Relaxed structures: P6/mmm ThIr5(10-10) on Pnma Cr3C2(001)

2 cells of ThIr5(10-10) on 3 of Cr3C2(001), with [1-210] along [100]; the film is strained by +2.9% and −3.4% in the plane and +0.1% along its normal. The learned potential PET-MAD placed the film on the substrate, for up to three pairs of terminations. DFT then relaxed up to 6 Å on each side of the interface, with the rest of the substrate held and the rest of the film rigid, and the same atoms of each slab alone.

The interface (24 C, 36 Cr, 30 Ir and 6 Th atoms), relaxed in r2SCAN+rVV10:
96
Lattice="0 5.4321 0 -8.3694 0 0 0 0 38.4" pbc="T T F"
C -6.281 3.154 7.526
C -3.492 3.154 7.526
C -0.702 3.154 7.526
Cr -7.676 1.8 7.687
Cr -4.886 1.8 7.687
Cr -2.096 1.8 7.687
Cr -7.675 4.395 8.069
Cr -4.885 4.395 8.069
Cr -2.095 4.395 8.069
C -6.279 0.463 8.257
C -3.49 0.463 8.257
C -0.7 0.463 8.257
Cr -6.277 2.804 9.615
Cr -3.487 2.804 9.615
Cr -0.698 2.804 9.615
Cr -7.675 0.763 9.832
Cr -4.885 0.763 9.832
Cr -2.095 0.763 9.832
C -7.673 4.19 10.06
C -4.883 4.19 10.06
C -2.093 4.19 10.06
C -6.279 1.323 11.194
C -3.489 1.323 11.194
C -0.699 1.323 11.194
Cr -6.279 4.733 11.414
Cr -3.49 4.733 11.414
Cr -0.7 4.733 11.414
Cr -7.674 2.659 11.792
Cr -4.884 2.659 11.792
Cr -2.094 2.659 11.792
C -7.678 4.894 12.937
C -4.884 4.905 12.932
C -2.092 4.895 12.938
Cr -6.279 1.03 13.215
Cr -3.489 1.03 13.214
Cr -0.7 1.026 13.219
Cr -6.285 3.758 13.77
Cr -3.485 3.76 13.77
Cr -0.701 3.751 13.771
C -7.682 2.194 14.021
C -4.883 2.206 13.985
C -2.089 2.195 14.023
Cr -4.884 5.316 15.15
Cr -7.686 5.359 15.194
Cr -2.08 5.359 15.206
Cr -6.298 2.041 15.541
Cr -3.468 2.042 15.538
Cr -0.704 2.029 15.575
C -6.271 4.002 15.842
C -3.495 4.003 15.834
C -0.702 4.027 15.823
C -4.888 1.304 16.638
C -7.661 1.412 16.832
C -2.11 1.411 16.843
Cr -7.679 3.475 17.145
Cr -4.871 3.345 17.218
Cr -2.101 3.473 17.159
Cr -6.246 0.084 17.292
Cr -3.521 0.09 17.273
Cr -0.685 0.14 17.422
Ir -7.041 1.851 18.923
Ir -2.912 1.899 18.922
Ir -7.095 4.545 19.369
Ir -2.857 4.52 19.358
Ir -4.967 0.49 19.644
Ir -0.786 3.125 19.694
Ir -4.977 3.074 19.827
Ir -0.804 0.613 19.872
Ir -5.037 4.638 21.836
Ir -0.85 4.49 21.852
Th -7.118 1.832 22.022
Th -2.942 1.824 22.02
Ir -7.125 4.537 23.232
Ir -2.94 4.534 23.231
Ir -5.033 0.459 24.195
Ir -0.848 0.459 24.195
Ir -5.033 3.175 24.195
Ir -0.848 3.175 24.195
Ir -7.125 1.817 24.957
Ir -2.941 1.817 24.957
Th -7.152 4.469 26.39
Th -2.967 4.469 26.39
Ir -5.035 1.868 26.492
Ir -0.85 1.868 26.492
Ir -7.126 1.678 27.92
Ir -2.941 1.678 27.92
Ir -5.036 0.137 28.545
Ir -0.851 0.137 28.545
Ir -5.035 2.891 28.961
Ir -0.85 2.891 28.961
Ir -7.125 4.307 29.61
Ir -2.941 4.307 29.61
Th -7.135 1.539 30.745
Th -2.95 1.539 30.745
Ir -5.032 4.739 31.035
Ir -0.848 4.739 31.035

The strained slab of P6/mmm ThIr5(10-10) alone (30 Ir and 6 Th atoms), relaxed in r2SCAN+rVV10:
36
Lattice="0 5.4321 0 -8.3694 0 0 0 0 25.6" pbc="T T F"
Ir -7.788 1.927 6.858
Ir -3.603 1.926 6.857
Ir -7.77 4.642 7.134
Ir -3.586 4.642 7.133
Ir -5.687 0.613 7.515
Ir -1.503 0.612 7.515
Ir -5.685 3.242 7.517
Ir -1.501 3.243 7.517
Ir -4.998 4.646 9.566
Ir -0.813 4.646 9.566
Th -7.331 1.928 9.702
Th -3.146 1.928 9.702
Ir -7.111 4.642 10.991
Ir -2.926 4.642 10.991
Ir -5.045 0.568 11.9
Ir -0.861 0.568 11.9
Ir -5.045 3.284 11.9
Ir -0.861 3.284 11.9
Ir -7.138 1.926 12.663
Ir -2.953 1.926 12.663
Th -7.164 4.579 14.096
Th -2.98 4.579 14.096
Ir -5.047 1.978 14.197
Ir -0.862 1.978 14.197
Ir -7.139 1.787 15.625
Ir -2.954 1.787 15.625
Ir -5.048 0.246 16.25
Ir -0.864 0.246 16.25
Ir -5.047 3.001 16.666
Ir -0.863 3.001 16.666
Ir -7.138 4.416 17.316
Ir -2.953 4.416 17.316
Th -7.147 1.649 18.45
Th -2.963 1.649 18.45
Ir -5.045 4.848 18.741
Ir -0.86 4.848 18.741

The interface (24 C, 36 Cr, 30 Ir and 6 Th atoms), relaxed in r2SCAN+rVV10:
96
Lattice="0 5.4321 0 -8.3694 0 0 0 0 38.4" pbc="T T F"
C -6.281 3.154 7.37
C -3.492 3.154 7.37
C -0.702 3.154 7.37
Cr -7.676 1.8 7.53
Cr -4.886 1.8 7.53
Cr -2.096 1.8 7.53
Cr -7.675 4.395 7.912
Cr -4.885 4.395 7.912
Cr -2.095 4.395 7.912
C -6.279 0.463 8.1
C -3.49 0.463 8.1
C -0.7 0.463 8.1
Cr -6.277 2.804 9.458
Cr -3.487 2.804 9.458
Cr -0.698 2.804 9.458
Cr -7.675 0.763 9.675
Cr -4.885 0.763 9.675
Cr -2.095 0.763 9.675
C -7.673 4.19 9.904
C -4.883 4.19 9.904
C -2.093 4.19 9.904
C -6.279 1.323 11.037
C -3.489 1.323 11.037
C -0.699 1.323 11.037
Cr -6.279 4.733 11.258
Cr -3.49 4.733 11.258
Cr -0.7 4.733 11.258
Cr -7.674 2.659 11.635
Cr -4.884 2.659 11.635
Cr -2.094 2.659 11.635
C -7.673 4.897 12.778
C -4.885 4.897 12.778
C -2.094 4.906 12.782
Cr -6.279 1.027 13.061
Cr -3.494 1.026 13.06
Cr -0.694 1.027 13.06
Cr -6.279 3.738 13.602
Cr -3.484 3.753 13.596
Cr -0.705 3.754 13.597
C -7.675 2.18 13.882
C -4.883 2.18 13.882
C -2.094 2.182 13.889
Cr -7.668 5.384 15.022
Cr -4.891 5.385 15.021
Cr -2.094 5.418 15.02
Cr -6.279 2.023 15.435
Cr -3.485 2.062 15.417
Cr -0.703 2.062 15.416
C -6.279 4.015 15.641
C -3.481 4.049 15.625
C -0.708 4.048 15.626
C -7.635 1.382 16.712
C -4.924 1.383 16.714
C -2.094 1.466 16.747
Cr -7.718 3.428 16.914
Cr -4.84 3.429 16.913
Cr -2.095 3.515 16.976
Cr -3.521 0.096 17.067
Cr -0.668 0.096 17.067
Cr -6.279 5.372 17.16
Ir -4.117 4.4 19.081
Ir -0.062 4.399 19.081
Th -6.274 2.01 19.264
Th -2.09 1.577 19.422
Ir -6.274 4.769 20.52
Ir -2.09 4.144 20.695
Ir -3.987 0.371 21.448
Ir -0.191 0.374 21.445
Ir -8.142 3.128 21.51
Ir -4.407 3.124 21.508
Ir -6.275 1.392 22.168
Ir -2.09 2.054 22.263
Ir -8.35 1.705 23.753
Ir -4.201 1.695 23.751
Th -6.272 4.345 23.87
Th -2.087 4.545 23.894
Ir -6.274 1.718 25.295
Ir -2.089 1.718 25.295
Ir -8.366 0.36 26.058
Ir -4.181 0.36 26.058
Ir -8.366 3.076 26.058
Ir -4.181 3.076 26.058
Ir -6.243 4.432 26.889
Ir -2.058 4.432 26.889
Th -6.652 1.711 28.234
Th -2.468 1.711 28.234
Ir -8.309 4.428 28.371
Ir -4.125 4.428 28.371
Ir -4.943 0.407 30.383
Ir -0.758 0.407 30.383
Ir -4.943 3.019 30.384
Ir -0.758 3.019 30.384
Ir -7.023 4.431 30.75
Ir -2.838 4.431 30.75
Ir -7.033 1.714 31.084
Ir -2.849 1.714 31.084

The strained slab of P6/mmm ThIr5(10-10) alone (30 Ir and 6 Th atoms), relaxed in r2SCAN+rVV10:
36
Lattice="0 5.4321 0 -8.3694 0 0 0 0 25.6" pbc="T T F"
Ir -4.243 4.546 6.801
Ir -8.303 4.55 6.8
Th -6.288 1.378 7.064
Th -2.103 1.872 7.116
Ir -2.087 4.657 8.216
Ir -6.274 4.074 8.289
Ir -4.011 3.064 9.088
Ir -0.17 3.053 9.081
Ir -8.201 0.285 9.162
Ir -4.348 0.294 9.158
Ir -2.091 1.425 9.896
Ir -6.276 1.944 9.869
Ir -8.365 1.706 11.385
Ir -4.186 1.721 11.385
Th -2.099 4.307 11.526
Th -6.282 4.51 11.556
Ir -6.274 1.719 12.943
Ir -2.089 1.719 12.943
Ir -8.367 0.361 13.705
Ir -4.182 0.361 13.705
Ir -8.367 3.077 13.705
Ir -4.182 3.077 13.705
Ir -6.244 4.433 14.536
Ir -2.059 4.433 14.536
Th -6.653 1.712 15.882
Th -2.468 1.712 15.882
Ir -8.31 4.429 16.018
Ir -4.125 4.429 16.018
Ir -4.943 0.408 18.03
Ir -0.759 0.408 18.03
Ir -4.944 3.021 18.031
Ir -0.759 3.021 18.031
Ir -7.023 4.433 18.397
Ir -2.839 4.433 18.397
Ir -7.034 1.715 18.732
Ir -2.849 1.715 18.732

The interface (24 C, 36 Cr, 30 Ir and 6 Th atoms), relaxed in r2SCAN+rVV10:
96
Lattice="0 5.4321 0 -8.3694 0 0 0 0 38.4" pbc="T T F"
Cr -7.67 5.384 7.533
Cr -4.88 5.384 7.533
Cr -2.09 5.384 7.533
Cr -6.281 1.985 7.708
Cr -3.491 1.985 7.708
Cr -0.701 1.985 7.708
C -6.275 4.061 7.959
C -3.486 4.061 7.959
C -0.696 4.061 7.959
C -7.674 1.438 8.988
C -4.884 1.438 8.988
C -2.095 1.438 8.988
Cr -7.671 3.42 9.201
Cr -4.881 3.42 9.201
Cr -2.092 3.42 9.201
Cr -6.277 0.064 9.588
Cr -3.487 0.064 9.588
Cr -0.697 0.064 9.588
C -6.276 3.276 10.768
C -3.486 3.276 10.768
C -0.697 3.276 10.768
Cr -7.672 1.73 11.035
Cr -4.882 1.73 11.035
Cr -2.092 1.73 11.035
Cr -7.672 4.431 11.573
Cr -4.882 4.431 11.573
Cr -2.093 4.431 11.573
C -6.277 0.556 11.838
C -3.487 0.556 11.838
C -0.697 0.556 11.838
Cr -6.28 2.8 13.032
Cr -3.487 2.804 13.026
Cr -0.694 2.8 13.032
Cr -7.672 0.737 13.371
Cr -4.883 0.742 13.368
Cr -2.091 0.742 13.367
C -7.672 4.15 13.573
C -4.883 4.155 13.572
C -2.091 4.155 13.572
C -6.274 1.327 14.704
C -3.487 1.337 14.68
C -0.7 1.327 14.704
Cr -6.277 4.725 14.924
Cr -3.487 4.722 14.921
Cr -0.697 4.725 14.924
Cr -7.672 2.666 15.245
Cr -4.873 2.686 15.243
Cr -2.102 2.685 15.243
C -7.672 4.814 16.384
C -4.891 4.876 16.39
C -2.083 4.876 16.39
Cr -6.223 1.018 16.722
Cr -3.487 1.021 16.712
Cr -0.751 1.018 16.722
Cr -3.487 3.639 17.254
Cr -6.264 3.731 17.347
Cr -0.71 3.731 17.347
C -7.672 2.227 17.377
C -4.88 2.24 17.38
C -2.095 2.24 17.381
Ir -7.672 0.311 18.712
Ir -3.486 5.375 18.96
Ir -5.366 1.645 19.339
Ir -1.607 1.645 19.339
Ir -7.671 2.882 19.401
Ir -5.677 4.496 19.797
Ir -1.297 4.496 19.798
Ir -3.487 3.155 20.314
Ir -5.725 2.782 21.707
Ir -1.249 2.782 21.707
Th -7.671 0.265 21.809
Th -3.489 0.304 21.95
Ir -3.487 2.942 23.025
Ir -7.672 2.967 23.296
Ir -5.58 1.547 24.083
Ir -1.395 1.547 24.083
Ir -5.58 4.263 24.083
Ir -1.395 4.263 24.083
Ir -7.672 0.189 24.846
Ir -3.487 0.189 24.846
Th -7.698 2.842 26.279
Th -3.514 2.842 26.279
Ir -5.581 0.241 26.38
Ir -1.397 0.241 26.38
Ir -7.673 0.05 27.808
Ir -3.488 0.05 27.808
Ir -5.583 3.941 28.433
Ir -1.398 3.941 28.433
Ir -5.582 1.264 28.849
Ir -1.397 1.264 28.849
Ir -7.672 2.679 29.499
Ir -3.487 2.679 29.499
Th -7.681 5.343 30.633
Th -3.497 5.343 30.633
Ir -5.579 3.111 30.924
Ir -1.395 3.111 30.924
